Relaxed structures from a DFT study of Fe on Ga's site at the threading edge (a-type) dislocation in GaN (P63mc)

They can include metastable forms and reference structures, such as a clean host or a free molecule. Learned potentials proposed many of the starting structures, and made any amorphous part.

The defect in the perfect supercell (FeGa335N336, charge +1, net moment 4 μB), relaxed in r2SCAN:
672
Lattice="17.5099 -19.2996 0 20.6935 19.2996 0 0 0 10.3674" pbc="T T T"
Ga 15.897 -14.71 0.001
Ga 19.121 -14.713 0.002
Ga 1.592 -0.925 0.009
Ga 4.784 -0.919 0
Ga 33.421 -0.918 0
Ga 36.614 -0.924 0.01
Ga 3.208 1.842 0.005
Ga 34.994 1.845 0.005
Ga 17.51 15.624 0
Ga 20.694 15.623 0.001
Ga 23.878 15.623 0
N 17.51 -17.477 1.937
N 15.918 -14.712 1.947
N 19.101 -14.713 1.947
N 22.287 -14.707 1.949
N 14.327 -11.952 1.948
N 17.51 -11.953 1.948
N 20.692 -11.953 1.947
N 11.141 -11.948 1.948
N 23.878 -11.949 1.948
N 9.551 -9.191 1.948
N 12.735 -9.193 1.947
N 15.918 -9.194 1.948
N 19.101 -9.195 1.948
N 22.284 -9.194 1.947
N 25.469 -9.191 1.947
N 7.959 -6.433 1.948
N 11.144 -6.435 1.948
N 14.327 -6.436 1.947
N 17.51 -6.436 1.947
N 20.693 -6.436 1.947
N 23.876 -6.435 1.947
N 27.06 -6.433 1.948
N 30.244 -6.432 1.948
N 6.368 -3.676 1.95
N 9.552 -3.677 1.948
N 12.736 -3.678 1.947
N 15.919 -3.678 1.947
N 19.102 -3.678 1.947
N 22.284 -3.678 1.947
N 25.467 -3.677 1.947
N 28.651 -3.676 1.948
N 7.961 -0.919 1.949
N 11.145 -0.92 1.948
N 14.328 -0.92 1.947
N 17.51 -0.92 1.947
N 20.693 -0.919 1.947
N 23.876 -0.919 1.947
N 27.059 -0.919 1.948
N 30.242 -0.918 1.949
N 6.371 1.838 1.95
N 9.554 1.838 1.948
N 12.736 1.838 1.947
N 15.919 1.838 1.947
N 19.102 1.839 1.947
N 22.284 1.839 1.947
N 25.467 1.839 1.948
N 28.65 1.839 1.948
N 31.832 1.839 1.95
N 7.961 4.595 1.948
N 11.145 4.596 1.947
N 14.328 4.596 1.947
N 17.51 4.597 1.947
N 20.693 4.597 1.947
N 23.875 4.597 1.948
N 27.058 4.596 1.948
N 30.242 4.596 1.948
N 33.425 4.594 1.949
N 9.552 7.352 1.947
N 12.736 7.354 1.947
N 15.919 7.355 1.948
N 19.102 7.355 1.948
N 22.284 7.355 1.948
N 25.467 7.354 1.948
N 28.651 7.353 1.948
N 11.143 10.11 1.948
N 14.327 10.112 1.948
N 17.51 10.113 1.949
N 20.693 10.113 1.949
N 23.876 10.113 1.949
N 27.06 10.111 1.948
N 15.919 12.87 1.949
N 25.469 12.869 1.949
N 31.835 -3.675 1.95
N 1.594 -0.919 1.954
N 4.778 -0.919 1.952
N 33.426 -0.918 1.952
N 36.611 -0.918 1.955
N 3.189 1.836 1.952
N 35.015 1.838 1.953
N 19.102 12.871 1.95
N 22.285 12.871 1.95
N 17.51 15.627 1.952
N 20.694 15.629 1.953
N 23.877 15.626 1.952
Ga 14.317 -15.623 2.591
Ga 17.509 -15.618 2.588
Ga 20.702 -15.624 2.591
Ga 12.73 -12.865 2.588
Ga 15.917 -12.865 2.588
Ga 19.102 -12.865 2.588
Ga 22.289 -12.866 2.588
Ga 11.141 -10.109 2.587
Ga 14.326 -10.109 2.587
Ga 17.51 -10.109 2.587
Ga 20.694 -10.11 2.586
Ga 23.879 -10.109 2.586
Ga 27.062 -10.109 2.586
Ga 9.552 -7.352 2.587
Ga 12.735 -7.353 2.586
Ga 15.918 -7.353 2.586
Ga 19.102 -7.353 2.586
Ga 22.285 -7.353 2.586
Ga 25.469 -7.352 2.586
Ga 28.652 -7.352 2.587
Ga 4.779 -4.595 2.59
Ga 7.962 -4.596 2.588
Ga 11.145 -4.596 2.586
Ga 14.328 -4.596 2.586
Ga 17.51 -4.596 2.586
Ga 20.693 -4.596 2.586
Ga 23.876 -4.596 2.586
Ga 27.058 -4.595 2.586
Ga 30.241 -4.595 2.588
Ga 3.192 -1.84 2.594
Ga 6.374 -1.839 2.589
Ga 9.555 -1.839 2.587
Ga 12.737 -1.839 2.586
Ga 15.919 -1.839 2.586
Ga 19.102 -1.839 2.585
Ga 22.284 -1.839 2.586
Ga 25.466 -1.839 2.586
Ga 28.648 -1.838 2.587
Ga 31.83 -1.839 2.59
Ga 35.012 -1.839 2.594
Ga 1.606 0.915 2.593
Ga 4.787 0.917 2.592
Ga 7.966 0.918 2.588
Ga 11.147 0.919 2.586
Ga 14.329 0.919 2.586
Ga 17.511 0.919 2.586
Ga 20.693 0.919 2.586
Ga 23.874 0.919 2.586
Ga 27.056 0.919 2.587
Ga 30.237 0.919 2.588
Ga 33.417 0.918 2.592
Ga 36.598 0.916 2.594
Ga 6.374 3.676 2.588
Ga 9.556 3.676 2.587
Ga 12.737 3.676 2.586
Ga 15.919 3.677 2.586
Ga 19.102 3.677 2.586
Ga 22.284 3.677 2.586
Ga 25.466 3.677 2.586
Ga 28.647 3.677 2.587
Ga 31.829 3.677 2.589
Ga 7.963 6.434 2.587
Ga 11.145 6.434 2.586
Ga 14.328 6.434 2.586
Ga 17.51 6.434 2.586
Ga 20.693 6.434 2.586
Ga 23.875 6.434 2.586
Ga 27.058 6.434 2.587
Ga 30.24 6.434 2.587
Ga 12.735 9.191 2.586
Ga 15.918 9.191 2.587
Ga 19.101 9.191 2.587
Ga 22.285 9.191 2.587
Ga 25.468 9.191 2.587
Ga 28.651 9.191 2.587
Ga 14.325 11.948 2.587
Ga 17.509 11.948 2.588
Ga 20.693 11.948 2.589
Ga 23.878 11.948 2.588
Ga 27.062 11.948 2.587
Ga 15.915 14.705 2.59
Ga 19.101 14.705 2.592
Ga 22.287 14.705 2.592
Ga 20.694 17.461 2.597
N 14.323 -15.624 4.542
N 17.509 -15.627 4.538
N 20.696 -15.625 4.542
N 12.733 -12.867 4.54
N 15.918 -12.87 4.54
N 19.101 -12.871 4.54
N 22.286 -12.868 4.54
N 11.142 -10.11 4.54
N 14.326 -10.112 4.54
N 17.51 -10.114 4.54
N 20.693 -10.113 4.539
N 23.877 -10.111 4.539
N 27.061 -10.109 4.539
N 9.551 -7.352 4.54
N 12.735 -7.354 4.539
N 15.918 -7.355 4.539
N 19.101 -7.356 4.539
N 22.285 -7.355 4.539
N 25.468 -7.353 4.539
N 28.652 -7.352 4.54
N 4.776 -4.593 4.543
N 7.96 -4.595 4.541
N 11.144 -4.596 4.54
N 14.327 -4.597 4.539
N 17.51 -4.598 4.539
N 20.693 -4.598 4.539
N 23.876 -4.597 4.539
N 27.06 -4.595 4.54
N 30.244 -4.594 4.541
N 3.185 -1.836 4.546
N 6.369 -1.838 4.542
N 9.553 -1.839 4.54
N 12.736 -1.839 4.539
N 15.919 -1.84 4.539
N 19.102 -1.84 4.539
N 22.284 -1.839 4.539
N 25.467 -1.839 4.539
N 28.651 -1.838 4.54
N 31.835 -1.837 4.542
N 35.019 -1.835 4.546
N 1.595 0.92 4.543
N 4.779 0.919 4.543
N 7.962 0.918 4.541
N 11.145 0.918 4.539
N 14.328 0.918 4.539
N 17.51 0.918 4.539
N 20.693 0.919 4.539
N 23.875 0.919 4.539
N 27.058 0.919 4.54
N 30.241 0.919 4.541
N 33.425 0.92 4.544
N 36.608 0.92 4.544
N 6.37 3.676 4.541
N 9.553 3.676 4.54
N 12.736 3.676 4.539
N 15.919 3.676 4.539
N 19.102 3.677 4.539
N 22.284 3.677 4.539
N 25.467 3.677 4.539
N 28.65 3.677 4.54
N 31.833 3.676 4.541
N 7.96 6.433 4.54
N 11.144 6.434 4.539
N 14.327 6.434 4.539
N 17.51 6.435 4.539
N 20.693 6.435 4.54
N 23.876 6.435 4.54
N 27.059 6.434 4.54
N 30.243 6.434 4.54
N 12.735 9.192 4.54
N 15.919 9.193 4.54
N 19.102 9.193 4.54
N 22.285 9.193 4.54
N 25.468 9.192 4.54
N 28.652 9.191 4.54
N 14.327 11.95 4.541
N 27.06 11.949 4.541
N 17.51 11.951 4.542
N 20.693 11.951 4.542
N 23.877 11.95 4.542
N 15.918 14.708 4.543
N 19.102 14.709 4.544
N 22.285 14.708 4.544
N 20.694 17.466 4.548
Ga 17.51 -17.466 5.171
Ga 15.912 -14.705 5.175
Ga 19.107 -14.705 5.175
Ga 22.293 -14.703 5.179
Ga 11.138 -11.946 5.178
Ga 14.323 -11.947 5.178
Ga 17.51 -11.948 5.178
Ga 20.696 -11.948 5.178
Ga 23.881 -11.947 5.178
Ga 9.549 -9.19 5.178
Ga 12.733 -9.19 5.178
Ga 15.918 -9.191 5.178
Ga 19.102 -9.191 5.178
Ga 22.287 -9.191 5.178
Ga 25.47 -9.19 5.178
Ga 7.96 -6.433 5.179
Ga 11.143 -6.434 5.178
Ga 14.327 -6.434 5.178
Ga 17.51 -6.434 5.178
Ga 20.694 -6.434 5.178
Ga 23.877 -6.434 5.178
Ga 27.06 -6.433 5.178
Ga 30.243 -6.433 5.179
Ga 6.37 -3.677 5.18
Ga 9.554 -3.677 5.179
Ga 12.736 -3.677 5.178
Ga 15.919 -3.677 5.177
Ga 19.102 -3.677 5.177
Ga 22.284 -3.677 5.177
Ga 25.467 -3.677 5.178
Ga 28.65 -3.676 5.179
Ga 31.833 -3.676 5.18
Ga 1.595 -0.92 5.183
Ga 4.782 -0.92 5.182
Ga 7.964 -0.92 5.18
Ga 11.146 -0.919 5.178
Ga 14.328 -0.919 5.178
Ga 17.511 -0.919 5.177
Ga 20.693 -0.919 5.177
Ga 23.875 -0.919 5.178
Ga 27.057 -0.919 5.178
Ga 30.239 -0.919 5.18
Ga 33.422 -0.919 5.182
Ga 36.609 -0.92 5.183
Ga 3.192 1.838 5.179
Ga 6.375 1.838 5.18
Ga 9.556 1.838 5.178
Ga 12.738 1.838 5.178
Ga 15.92 1.838 5.177
Ga 19.102 1.838 5.177
Ga 22.284 1.838 5.178
Ga 25.465 1.838 5.178
Ga 28.647 1.839 5.179
Ga 31.828 1.839 5.181
Ga 35.011 1.839 5.18
Ga 7.965 4.596 5.178
Ga 11.146 4.596 5.178
Ga 14.328 4.596 5.178
Ga 17.511 4.596 5.178
Ga 20.693 4.596 5.178
Ga 23.875 4.596 5.178
Ga 27.057 4.596 5.178
Ga 30.238 4.597 5.179
Ga 33.42 4.597 5.179
Ga 9.554 7.353 5.178
Ga 12.736 7.353 5.178
Ga 15.919 7.353 5.178
Ga 19.101 7.353 5.178
Ga 22.284 7.353 5.178
Ga 25.467 7.353 5.178
Ga 28.649 7.353 5.178
Ga 11.143 10.11 5.178
Ga 14.327 10.11 5.179
Ga 17.51 10.11 5.179
Ga 20.693 10.11 5.179
Ga 23.876 10.11 5.179
Ga 27.06 10.11 5.179
Ga 15.917 12.867 5.18
Ga 19.101 12.866 5.181
Ga 22.285 12.866 5.181
Ga 25.47 12.866 5.18
Ga 17.508 15.623 5.183
Ga 20.694 15.622 5.183
Ga 23.879 15.623 5.183
N 17.51 -17.463 7.128
N 15.916 -14.708 7.131
N 19.103 -14.709 7.132
N 22.288 -14.705 7.132
N 14.326 -11.951 7.132
N 17.51 -11.952 7.132
N 20.693 -11.952 7.132
N 11.141 -11.948 7.132
N 23.878 -11.949 7.131
N 9.55 -9.19 7.132
N 12.735 -9.193 7.132
N 15.918 -9.194 7.131
N 19.101 -9.194 7.131
N 22.284 -9.193 7.131
N 25.469 -9.191 7.131
N 7.959 -6.433 7.132
N 11.144 -6.435 7.131
N 14.327 -6.436 7.131
N 17.51 -6.436 7.131
N 20.693 -6.436 7.131
N 23.876 -6.435 7.131
N 27.06 -6.433 7.131
N 30.244 -6.432 7.132
N 6.368 -3.675 7.133
N 9.552 -3.677 7.132
N 12.736 -3.677 7.131
N 15.919 -3.678 7.131
N 19.101 -3.678 7.131
N 22.284 -3.677 7.131
N 25.468 -3.677 7.131
N 28.651 -3.676 7.132
N 31.836 -3.674 7.134
N 1.592 -0.914 7.141
N 4.777 -0.918 7.136
N 7.961 -0.919 7.133
N 11.145 -0.92 7.131
N 14.328 -0.92 7.131
N 17.51 -0.92 7.13
N 20.693 -0.919 7.131
N 23.876 -0.919 7.131
N 27.059 -0.919 7.132
N 30.243 -0.918 7.133
N 33.427 -0.917 7.136
N 36.612 -0.913 7.141
N 3.187 1.839 7.134
N 6.37 1.838 7.133
N 9.554 1.838 7.132
N 12.736 1.838 7.131
N 15.919 1.838 7.131
N 19.102 1.839 7.131
N 22.284 1.839 7.131
N 25.467 1.839 7.131
N 28.65 1.839 7.132
N 31.833 1.839 7.134
N 35.016 1.84 7.135
N 7.962 4.595 7.132
N 11.145 4.596 7.131
N 14.328 4.596 7.131
N 17.51 4.597 7.131
N 20.693 4.597 7.131
N 23.875 4.597 7.131
N 27.058 4.597 7.132
N 30.241 4.596 7.132
N 33.424 4.595 7.133
N 9.552 7.353 7.131
N 12.736 7.354 7.131
N 15.919 7.355 7.131
N 19.102 7.355 7.132
N 22.284 7.355 7.132
N 25.467 7.354 7.132
N 28.651 7.354 7.132
N 11.143 10.11 7.131
N 14.327 10.112 7.132
N 17.51 10.113 7.133
N 20.693 10.113 7.133
N 23.876 10.113 7.133
N 27.06 10.111 7.132
N 15.919 12.87 7.134
N 19.102 12.871 7.135
N 22.285 12.871 7.135
N 25.468 12.87 7.133
N 17.511 15.629 7.137
N 20.694 15.63 7.137
N 23.877 15.628 7.136
Ga 17.509 -15.623 7.744
Ga 14.317 -15.621 7.768
Ga 20.702 -15.622 7.768
Ga 12.73 -12.865 7.77
Ga 15.917 -12.866 7.767
Ga 19.102 -12.866 7.767
Ga 22.29 -12.865 7.769
Ga 11.141 -10.108 7.77
Ga 14.326 -10.109 7.769
Ga 17.51 -10.109 7.769
Ga 20.694 -10.11 7.769
Ga 23.879 -10.109 7.769
Ga 27.062 -10.109 7.77
Ga 9.551 -7.352 7.77
Ga 12.735 -7.353 7.769
Ga 15.918 -7.353 7.769
Ga 19.102 -7.353 7.769
Ga 22.285 -7.353 7.769
Ga 25.469 -7.352 7.77
Ga 28.652 -7.352 7.77
Ga 4.778 -4.594 7.772
Ga 7.962 -4.595 7.771
Ga 11.145 -4.596 7.77
Ga 14.328 -4.596 7.769
Ga 17.51 -4.596 7.769
Ga 20.693 -4.596 7.769
Ga 23.876 -4.596 7.769
Ga 27.059 -4.595 7.77
Ga 30.241 -4.595 7.771
Ga 3.189 -1.836 7.774
Ga 6.373 -1.839 7.772
Ga 9.555 -1.839 7.77
Ga 12.737 -1.839 7.769
Ga 15.919 -1.838 7.769
Ga 19.102 -1.839 7.769
Ga 22.284 -1.838 7.769
Ga 25.466 -1.838 7.77
Ga 28.648 -1.838 7.771
Ga 31.831 -1.838 7.772
Ga 35.015 -1.835 7.774
Ga 1.598 0.925 7.763
Ga 4.784 0.918 7.772
Ga 7.966 0.918 7.771
Ga 11.147 0.919 7.77
Ga 14.329 0.919 7.769
Ga 17.511 0.919 7.769
Ga 20.693 0.919 7.769
Ga 23.875 0.919 7.769
Ga 27.056 0.919 7.77
Ga 30.238 0.919 7.771
Ga 33.419 0.919 7.771
Ga 36.606 0.926 7.761
Ga 6.374 3.676 7.77
Ga 9.556 3.676 7.77
Ga 12.737 3.676 7.769
Ga 15.919 3.677 7.769
Ga 19.102 3.677 7.769
Ga 22.284 3.677 7.77
Ga 25.466 3.677 7.77
Ga 28.647 3.677 7.77
Ga 31.828 3.677 7.771
Ga 7.963 6.434 7.77
Ga 11.145 6.434 7.77
Ga 14.328 6.434 7.77
Ga 17.51 6.434 7.77
Ga 20.693 6.434 7.77
Ga 23.875 6.434 7.77
Ga 27.058 6.434 7.77
Ga 30.24 6.435 7.77
Ga 12.735 9.191 7.77
Ga 15.918 9.191 7.77
Ga 19.101 9.191 7.771
Ga 22.285 9.191 7.771
Ga 25.468 9.191 7.771
Ga 28.651 9.191 7.77
Ga 14.325 11.949 7.771
Ga 17.509 11.949 7.772
Ga 20.693 11.949 7.772
Ga 23.877 11.949 7.772
Ga 27.061 11.948 7.771
Ga 15.916 14.706 7.772
Ga 19.101 14.706 7.774
Ga 22.287 14.706 7.774
Ga 20.694 17.463 7.775
N 14.319 -15.625 9.723
N 17.507 -15.649 9.712
N 20.7 -15.627 9.723
N 12.733 -12.868 9.723
N 15.921 -12.88 9.723
N 19.097 -12.882 9.723
N 22.286 -12.869 9.723
N 11.143 -10.11 9.723
N 14.329 -10.116 9.723
N 17.51 -10.119 9.723
N 20.691 -10.118 9.723
N 23.877 -10.111 9.723
N 27.061 -10.109 9.723
N 9.551 -7.352 9.723
N 12.736 -7.356 9.723
N 15.919 -7.357 9.723
N 19.101 -7.358 9.723
N 22.284 -7.357 9.723
N 25.468 -7.353 9.723
N 28.653 -7.351 9.723
N 4.774 -4.59 9.726
N 7.96 -4.595 9.724
N 11.144 -4.597 9.723
N 14.327 -4.598 9.723
N 17.51 -4.599 9.722
N 20.693 -4.598 9.722
N 23.876 -4.597 9.723
N 27.06 -4.595 9.723
N 30.244 -4.594 9.724
N 3.182 -1.828 9.728
N 6.369 -1.837 9.726
N 9.553 -1.839 9.724
N 12.736 -1.84 9.723
N 15.919 -1.84 9.722
N 19.102 -1.84 9.722
N 22.284 -1.84 9.723
N 25.467 -1.839 9.723
N 28.651 -1.838 9.724
N 31.836 -1.836 9.726
N 35.023 -1.825 9.729
N 1.595 0.94 9.73
N 4.783 0.919 9.726
N 7.963 0.918 9.724
N 11.146 0.918 9.723
N 14.328 0.918 9.723
N 17.511 0.918 9.722
N 20.693 0.918 9.722
N 23.875 0.919 9.723
N 27.058 0.919 9.723
N 30.24 0.919 9.724
N 33.421 0.92 9.726
N 36.608 0.943 9.73
N 6.371 3.675 9.724
N 9.554 3.676 9.723
N 12.736 3.676 9.723
N 15.919 3.677 9.723
N 19.102 3.677 9.723
N 22.284 3.677 9.723
N 25.467 3.677 9.723
N 28.649 3.677 9.724
N 31.831 3.676 9.724
N 7.96 6.433 9.723
N 11.144 6.434 9.723
N 14.328 6.435 9.723
N 17.51 6.435 9.723
N 20.693 6.435 9.723
N 23.876 6.435 9.723
N 27.059 6.435 9.723
N 30.242 6.434 9.724
N 12.736 9.192 9.723
N 15.919 9.193 9.724
N 19.102 9.194 9.724
N 22.285 9.193 9.724
N 25.468 9.193 9.724
N 28.651 9.192 9.724
N 14.327 11.951 9.724
N 17.511 11.952 9.725
N 20.693 11.952 9.726
N 23.876 11.952 9.725
N 27.06 11.95 9.724
N 15.92 14.711 9.726
N 19.103 14.712 9.728
N 22.285 14.711 9.727
N 20.694 17.473 9.729
Fe 17.509 -17.461 10.358
Ga 22.298 -14.703 10.364
Ga 14.321 -11.95 10.363
Ga 17.51 -11.951 10.364
Ga 20.698 -11.952 10.363
Ga 11.137 -11.946 10.363
Ga 23.882 -11.947 10.362
Ga 9.549 -9.19 10.362
Ga 12.734 -9.192 10.362
Ga 15.918 -9.192 10.362
Ga 19.102 -9.193 10.362
Ga 22.286 -9.193 10.362
Ga 25.47 -9.19 10.362
Ga 7.96 -6.433 10.363
Ga 11.144 -6.434 10.362
Ga 14.327 -6.435 10.362
Ga 17.51 -6.435 10.361
Ga 20.693 -6.435 10.361
Ga 23.876 -6.435 10.361
Ga 27.06 -6.433 10.362
Ga 30.243 -6.433 10.363
Ga 6.371 -3.676 10.364
Ga 9.554 -3.677 10.362
Ga 12.737 -3.677 10.361
Ga 15.919 -3.677 10.361
Ga 19.102 -3.677 10.361
Ga 22.284 -3.677 10.361
Ga 25.467 -3.677 10.362
Ga 28.65 -3.676 10.363
Ga 31.833 -3.676 10.365
Ga 7.965 -0.92 10.363
Ga 11.147 -0.92 10.362
Ga 14.329 -0.92 10.361
Ga 17.511 -0.919 10.361
Ga 20.693 -0.919 10.361
Ga 23.875 -0.919 10.361
Ga 27.057 -0.919 10.362
Ga 30.239 -0.919 10.364
Ga 6.379 1.839 10.364
Ga 9.557 1.838 10.362
Ga 12.738 1.838 10.361
Ga 15.92 1.838 10.361
Ga 19.102 1.838 10.361
Ga 22.283 1.838 10.361
Ga 25.465 1.838 10.362
Ga 28.646 1.839 10.363
Ga 31.824 1.84 10.365
Ga 7.966 4.596 10.362
Ga 11.147 4.596 10.362
Ga 14.329 4.596 10.361
Ga 17.511 4.596 10.361
Ga 20.693 4.596 10.361
Ga 23.875 4.596 10.362
Ga 27.056 4.596 10.362
Ga 30.237 4.597 10.363
Ga 33.414 4.599 10.364
Ga 9.554 7.353 10.362
Ga 12.737 7.353 10.362
Ga 15.919 7.353 10.362
Ga 19.102 7.353 10.362
Ga 22.284 7.353 10.362
Ga 25.466 7.354 10.362
Ga 28.649 7.354 10.362
Ga 11.143 10.11 10.362
Ga 14.327 10.111 10.362
Ga 17.51 10.111 10.363
Ga 20.693 10.11 10.363
Ga 23.876 10.111 10.363
Ga 27.059 10.111 10.363
Ga 15.918 12.868 10.364
Ga 19.102 12.867 10.365
Ga 22.285 12.867 10.365
Ga 25.469 12.867 10.364
